Relaxed structures: F-43m InAs(100) on Pm-3m KMnF3(100)

2 cells of InAs(100) on 1 of KMnF3(100), with [001] along [011]; the film is strained by −3.5% and −3.5% in the plane and +4.2% along its normal. The learned potential PET-MAD placed the film on the substrate, for up to three pairs of terminations. DFT then relaxed up to 6 Å on each side of the interface, with the rest of the substrate held and the rest of the film rigid, and the same atoms of each slab alone.

The interface (16 As, 30 F, 16 In, 10 K and 10 Mn atoms), relaxed in r2SCAN+rVV10:
82
Lattice="5.8731 0 0 0 5.8731 0 0 0 57.6" pbc="T T F"
F 5.864 0.002 7.231
F 2.938 2.936 7.233
K 2.943 0.005 7.444
K 0 2.938 7.446
F 1.47 1.468 9.235
F 4.404 1.468 9.238
Mn 2.935 2.936 9.179
F 1.469 4.408 9.232
F 4.406 4.405 9.236
Mn 5.872 5.872 9.178
F 0.002 0 11.169
K 2.934 0.001 11.222
F 2.935 2.936 11.171
K 5.871 2.937 11.224
Mn 0 0 13.145
F 1.468 1.468 13.145
F 4.405 1.468 13.145
Mn 2.937 2.937 13.145
F 1.468 4.405 13.145
F 4.405 4.405 13.145
F 0 0 15.222
K 2.937 0 15.222
K 0 2.937 15.222
F 2.937 2.937 15.222
Mn 0 0 17.298
F 1.468 1.468 17.298
F 4.405 1.468 17.298
Mn 2.937 2.937 17.298
F 1.468 4.405 17.298
F 4.405 4.405 17.298
F 0 0 19.374
K 2.937 0 19.374
K 0 2.937 19.374
F 2.937 2.937 19.374
F 4.407 1.468 21.276
Mn 5.87 0.001 21.419
F 1.47 1.465 21.401
Mn 2.939 2.932 21.419
F 4.403 4.404 21.402
F 1.466 4.402 21.488
K 2.984 0.044 23.392
K 5.825 2.886 23.391
F 5.694 0.176 23.454
F 3.115 2.753 23.454
F 1.469 4.401 24.948
F 1.466 1.465 25.354
F 4.406 4.399 25.353
Mn 2.846 3.021 25.463
Mn 0.089 5.778 25.463
F 4.402 1.462 25.593
In 4.41 1.468 27.783
As 2.649 3.228 28.18
As 0.297 5.579 28.18
In 1.474 1.467 29.798
In 4.41 4.404 29.798
As 2.954 0.011 31.377
As 5.867 2.924 31.377
In 4.41 1.468 32.952
In 1.473 4.404 32.952
As 0.005 0 34.538
As 2.942 2.936 34.538
In 1.473 1.468 36.124
In 4.41 4.404 36.124
As 2.942 0 37.71
As 0.005 2.936 37.71
In 4.41 1.468 39.295
In 1.473 4.404 39.295
As 0.005 0 40.881
As 2.942 2.936 40.881
In 1.473 1.468 42.467
In 4.41 4.404 42.467
As 2.942 0 44.053
As 0.005 2.936 44.053
In 4.41 1.468 45.639
In 1.473 4.404 45.639
As 2.934 2.942 47.214
As 0.014 5.866 47.214
In 1.468 1.473 48.82
In 4.406 4.407 48.817
As 3.233 0.295 50.474
As 5.585 2.65 50.476
In 1.472 4.409 50.655

The strained slab of F-43m InAs(100) alone (16 As and 16 In atoms), relaxed in r2SCAN+rVV10:
32
Lattice="5.8731 0 0 0 5.8731 0 0 0 35.84" pbc="T T F"
In 4.406 1.469 6.478
As 2.658 3.216 6.736
As 0.28 5.595 6.734
In 1.47 1.468 8.405
In 4.407 4.405 8.405
As 2.945 0.007 9.997
As 5.869 2.931 9.997
In 4.407 1.47 11.572
In 1.47 4.407 11.572
As 0.002 0.002 13.158
As 2.938 2.938 13.158
In 1.47 1.47 14.744
In 4.407 4.407 14.744
As 2.938 0.002 16.33
As 0.002 2.938 16.33
In 4.407 1.47 17.915
In 1.47 4.407 17.915
As 0.002 0.002 19.501
As 2.938 2.938 19.501
In 1.47 1.47 21.087
In 4.407 4.407 21.087
As 2.938 0.002 22.673
As 0.002 2.938 22.673
In 4.407 1.47 24.259
In 1.47 4.407 24.259
As 2.931 2.944 25.834
As 0.011 5.868 25.834
In 1.464 1.476 27.44
In 4.403 4.409 27.437
As 3.229 0.297 29.094
As 5.581 2.652 29.096
In 1.469 4.411 29.275

The interface (16 As, 30 F, 16 In, 10 K and 10 Mn atoms), relaxed in r2SCAN+rVV10:
82
Lattice="5.8731 0 0 0 5.8731 0 0 0 57.6" pbc="T T F"
Mn 5.871 0.001 7.106
F 1.468 1.473 7.055
F 4.406 1.469 7.053
Mn 2.934 2.937 7.106
F 1.464 4.411 7.054
F 4.401 4.406 7.054
K 2.941 0.003 8.993
K 0 2.944 8.996
F 5.87 0 9.065
F 2.935 2.936 9.065
Mn 5.872 -0.001 11.039
F 1.467 1.47 11.035
F 4.403 1.468 11.035
Mn 2.934 2.935 11.039
F 1.468 4.409 11.034
F 4.407 4.403 11.035
F 0 0 13.007
K 2.937 0 13.007
K 0 2.937 13.007
F 2.937 2.937 13.007
Mn 0 0 15.083
F 1.468 1.468 15.083
F 4.405 1.468 15.083
Mn 2.937 2.937 15.083
F 1.468 4.405 15.083
F 4.405 4.405 15.083
F 0 0 17.16
K 2.937 0 17.16
K 0 2.937 17.16
F 2.937 2.937 17.16
Mn 0 0 19.236
F 1.468 1.468 19.236
F 4.405 1.468 19.236
Mn 2.937 2.937 19.236
F 1.468 4.405 19.236
F 4.405 4.405 19.236
K 5.871 2.937 21.264
F 2.962 2.968 21.287
F 5.853 5.844 21.292
K 2.938 5.869 21.264
F 1.483 1.477 23.251
F 4.382 1.47 23.298
F 1.474 4.379 23.313
Mn 2.935 2.931 23.356
F 4.395 4.389 23.381
Mn 0.001 5.87 23.363
K 5.868 2.893 25.239
K 2.902 5.866 25.239
F 0.091 0.102 25.339
F 2.912 2.901 25.495
In 2.89 2.884 27.789
As 4.63 1.128 28.192
As 1.134 4.625 28.189
In 5.822 2.878 29.846
In 2.882 5.817 29.846
As 1.419 1.415 31.428
As 4.341 4.336 31.425
In 2.881 2.876 33
In 5.817 5.812 33
As 4.349 1.407 34.586
As 1.412 4.344 34.586
In 5.817 2.876 36.172
In 2.881 5.812 36.172
As 1.412 1.407 37.757
As 4.349 4.344 37.757
In 2.881 2.876 39.343
In 5.817 5.812 39.343
As 4.349 1.407 40.929
As 1.412 4.344 40.929
In 5.817 2.876 42.515
In 2.881 5.812 42.515
As 1.412 1.407 44.101
As 4.349 4.344 44.101
In 2.881 2.876 45.687
In 5.817 5.812 45.687
As 4.358 1.4 47.261
As 1.405 4.35 47.262
In 5.812 2.881 48.867
In 2.877 5.815 48.865
As 1.703 1.703 50.522
As 4.055 4.058 50.523
In 5.816 5.817 50.703

The interface (16 As, 30 F, 16 In, 10 K and 10 Mn atoms), relaxed in r2SCAN+rVV10:
82
Lattice="5.8731 0 0 0 5.8731 0 0 0 60.48" pbc="T T F"
F 5.864 0.002 7.232
F 2.938 2.936 7.234
K 2.943 0.005 7.445
K 0 2.938 7.447
F 1.47 1.468 9.236
F 4.404 1.468 9.239
Mn 2.935 2.936 9.18
F 1.469 4.408 9.233
F 4.406 4.405 9.237
Mn 5.872 5.872 9.179
F 0.002 0 11.17
K 2.934 0.001 11.223
F 2.935 2.936 11.172
K 5.871 2.937 11.225
Mn 0 0 13.146
F 1.468 1.468 13.146
F 4.405 1.468 13.146
Mn 2.937 2.937 13.146
F 1.468 4.405 13.146
F 4.405 4.405 13.146
F 0 0 15.223
K 2.937 0 15.223
K 0 2.937 15.223
F 2.937 2.937 15.223
Mn 0 0 17.299
F 1.468 1.468 17.299
F 4.405 1.468 17.299
Mn 2.937 2.937 17.299
F 1.468 4.405 17.299
F 4.405 4.405 17.299
F 0 0 19.376
K 2.937 0 19.376
K 0 2.937 19.376
F 2.937 2.937 19.376
F 1.464 4.402 21.288
F 1.467 1.471 21.414
F 4.395 4.411 21.413
Mn 0.001 5.871 21.431
F 4.404 1.474 21.489
Mn 2.928 2.944 21.454
K 0.019 2.974 23.506
F 2.772 3.1 23.518
F 0.166 5.704 23.455
K 2.897 5.852 23.506
F 4.419 1.452 25.04
F 1.435 1.493 25.424
F 4.379 4.434 25.427
Mn 5.857 0.013 25.482
Mn 2.921 2.949 25.55
F 1.449 4.423 25.676
As 3.8 2.057 27.822
In 1.797 1.559 29.328
In 4.293 4.055 29.335
As 0.169 2.826 30.897
As 3.026 5.687 30.896
In 4.643 1.212 32.443
In 1.696 4.158 32.524
As 3.165 2.691 34.066
As 0.228 5.627 34.066
In 1.696 1.222 35.652
In 4.633 4.159 35.652
As 0.228 2.691 37.238
As 3.165 5.627 37.238
In 4.633 1.222 38.824
In 1.696 4.159 38.824
As 3.165 2.691 40.41
As 0.228 5.627 40.41
In 1.696 1.222 41.995
In 4.633 4.159 41.995
As 0.228 2.691 43.581
As 3.165 5.627 43.581
In 4.633 1.222 45.167
In 1.696 4.159 45.167
As 3.165 2.691 46.753
As 0.228 5.627 46.753
In 1.706 1.242 48.334
In 4.616 4.148 48.332
As 0.226 2.696 49.945
As 3.162 5.629 49.942
In 4.956 0.9 51.472
In 1.373 4.486 51.476
As 0.225 5.631 53.417

The strained slab of F-43m InAs(100) alone (16 As and 16 In atoms), relaxed in r2SCAN+rVV10:
32
Lattice="5.8731 0 0 0 5.8731 0 0 0 40.32" pbc="T T F"
As 3.072 2.785 7.162
In 2.048 1.52 9.089
In 4.333 3.803 9.097
As 0.243 2.658 10.639
As 3.192 5.612 10.637
In 4.649 1.203 12.244
In 1.694 4.159 12.23
As 3.172 2.68 13.815
As 0.236 5.617 13.815
In 1.704 1.212 15.401
In 4.641 4.149 15.401
As 0.236 2.68 16.987
As 3.172 5.617 16.987
In 4.641 1.212 18.573
In 1.704 4.149 18.573
As 3.172 2.68 20.159
As 0.236 5.617 20.159
In 1.704 1.212 21.745
In 4.641 4.149 21.745
As 0.236 2.68 23.331
As 3.172 5.617 23.331
In 4.641 1.212 24.916
In 1.704 4.149 24.916
As 3.172 2.68 26.502
As 0.236 5.617 26.502
In 1.714 1.232 28.083
In 4.624 4.137 28.081
As 0.234 2.685 29.694
As 3.17 5.618 29.691
In 4.964 0.89 31.221
In 1.381 4.475 31.225
As 0.233 5.62 33.166
